Relaxed crystal structures

BaBrCl (P4/nmm), relaxed in r2SCAN+rVV10:
{"group": "P4/nmm", "origin": 2, "cell": {"a": 4.816, "c": 8.163}, "sites": [["Ba", "2c", 0.25, 0.25, 0.2353], ["Br", "2c", 0.25, 0.25, 0.6385], ["Cl", "2a", 0.75, 0.25, 0]]}
